Relaxed surfaces of LiBiSe2 (Fd-3m)

Miller indices refer to the conventional cell with roughly a = 11.5 Å. A slab's termination, or an adsorbate's site, needn't be the most stable one. Unless it was free, the lattice is the bulk crystal's, which may come from another functional.

A (100) slab (8 Bi, 8 Li and 16 Se atoms), relaxed in r2SCAN+rVV10 with the first 16 atoms held:
32
Lattice="8.1467 0 0 0 8.1467 0 0 0 23.2117" pbc="T T F"
Se 2.037 2.115 10.11
Se 2.037 6.032 10.11
Bi 0 0 10.166
Bi 4.073 0 10.166
Se 6.11 2.115 10.221
Li 0 4.073 10.166
Li 4.073 4.073 10.166
Se 6.11 6.032 10.221
Bi 2.037 2.037 13.046
Li 6.11 2.037 13.046
Se 4.152 4.073 12.991
Se 8.068 4.073 12.991
Bi 2.037 6.11 13.046
Li 6.11 6.11 13.046
Se 4.152 0 13.101
Se 8.068 0 13.101
Se 0.087 0 7.327
Se 3.987 0 7.327
Bi 6.11 2.148 7.441
Bi 6.11 5.999 7.441
Li 2.037 1.954 7.504
Se 0.035 4.073 7.458
Se 4.039 4.073 7.458
Li 2.037 6.193 7.504
Li 0.083 0 15.708
Li 3.991 0 15.708
Se 6.11 2.002 15.754
Bi 4.185 4.073 15.771
Bi 8.036 4.073 15.771
Se 6.11 6.145 15.754
Se 2.037 1.95 15.885
Se 2.037 6.197 15.885

A (110) slab (12 Bi, 12 Li and 24 Se atoms), relaxed in r2SCAN+rVV10:
48
Lattice="8.1467 0 0 0 11.5212 0 0 0 26.68" pbc="T T F"
Se 0.083 2.796 7.3
Se 8.064 8.725 7.3
Bi 0 5.761 7.396
Li 0 0 7.627
Se 2.027 0.085 9.243
Bi 6.268 2.884 9.171
Se 1.982 5.711 9.187
Se 6.165 5.81 9.187
Bi 1.879 8.637 9.171
Se 6.12 11.436 9.243
Li 1.748 2.901 9.327
Li 6.399 8.62 9.327
Li 0 5.761 11.092
Bi 0 0 11.29
Bi 4.073 0 11.32
Se 3.899 2.945 11.285
Se 8.056 2.948 11.256
Se 0.09 8.573 11.256
Se 4.248 8.576 11.285
Li 4.073 5.761 11.432
Se 2.045 5.706 13.223
Se 6.102 5.815 13.223
Li 2.258 2.88 13.34
Bi 5.879 2.88 13.34
Bi 2.268 8.641 13.34
Li 5.889 8.641 13.34
Se 2.045 0.055 13.457
Se 6.102 11.467 13.457
Li 4.073 0 15.248
Se 3.899 2.816 15.395
Se 8.056 2.812 15.424
Bi 0 5.761 15.39
Bi 4.073 5.761 15.36
Se 0.09 8.709 15.424
Se 4.248 8.705 15.395
Li 0 0 15.588
Li 1.748 2.86 17.353
Se 2.027 5.676 17.437
Se 6.12 5.846 17.437
Li 6.399 8.662 17.353
Se 1.982 0.05 17.493
Bi 6.268 2.877 17.509
Bi 1.879 8.644 17.509
Se 6.165 11.471 17.493
Li 0 5.761 19.053
Bi 0 0 19.284
Se 0.083 2.964 19.38
Se 8.064 8.557 19.38

A (210) slab (16 Bi, 16 Li and 32 Se atoms), relaxed in r2SCAN+rVV10 with the first 32 atoms held:
64
Lattice="11.5212 0 0 -5.7606 12.8811 0 0 0 26.1025" pbc="T T F"
Se -0.055 12.856 11.045
Li 2.88 0 11.119
Bi 8.641 0 11.119
Se -2.825 6.366 11.144
Li 0 6.441 11.119
Bi 5.761 6.441 11.119
Se 2.825 6.515 11.094
Se 0.055 0.025 11.193
Se 0.055 8.992 12.333
Se 2.825 2.502 12.432
Li 0 2.576 12.407
Bi 5.761 2.576 12.407
Se 8.696 2.651 12.382
Bi -2.88 9.017 12.407
Li 2.88 9.017 12.407
Se 5.705 9.042 12.482
Se -0.055 5.128 13.621
Bi 2.88 5.152 13.695
Li 8.641 5.152 13.695
Se 2.936 11.519 13.72
Bi 0 11.593 13.695
Li 5.761 11.593 13.695
Se -2.936 11.667 13.671
Se 5.816 5.177 13.77
Se 0.055 1.263 14.909
Li 2.88 1.288 14.983
Bi 8.641 1.288 14.983
Se -2.936 7.654 15.008
Bi 0 7.729 14.983
Li 5.761 7.729 14.983
Se 2.936 7.803 14.959
Se 5.705 1.313 15.058
Se 8.586 5.22 7.293
Se 2.968 5.376 7.319
Bi -0.035 5.347 7.458
Li 5.682 5.358 7.632
Bi -2.904 7.636 8.633
Se 5.725 7.734 8.564
Se 0.041 7.756 8.605
Li 2.837 7.675 8.661
Li 8.573 4.198 9.622
Bi 2.847 4.104 9.708
Se 5.859 3.887 9.794
Se -0.051 3.997 9.785
Se -2.8 10.402 9.927
Se 2.842 10.266 9.959
Bi 5.679 10.404 10.05
Li -0.063 10.326 10.08
Li 5.697 3.843 16.022
Bi -0.082 3.765 16.053
Se 8.602 3.903 16.143
Se 2.961 3.767 16.176
Se 5.71 10.172 16.317
Se 0.098 10.282 16.309
Bi -2.914 10.065 16.394
Li 2.812 9.971 16.48
Li 8.598 6.494 17.442
Se -0.036 6.435 17.538
Se 5.802 6.413 17.498
Bi 2.857 6.533 17.469
Li -0.078 8.811 18.47
Bi 5.726 8.822 18.645
Se -2.793 8.793 18.783
Se 2.825 8.949 18.809
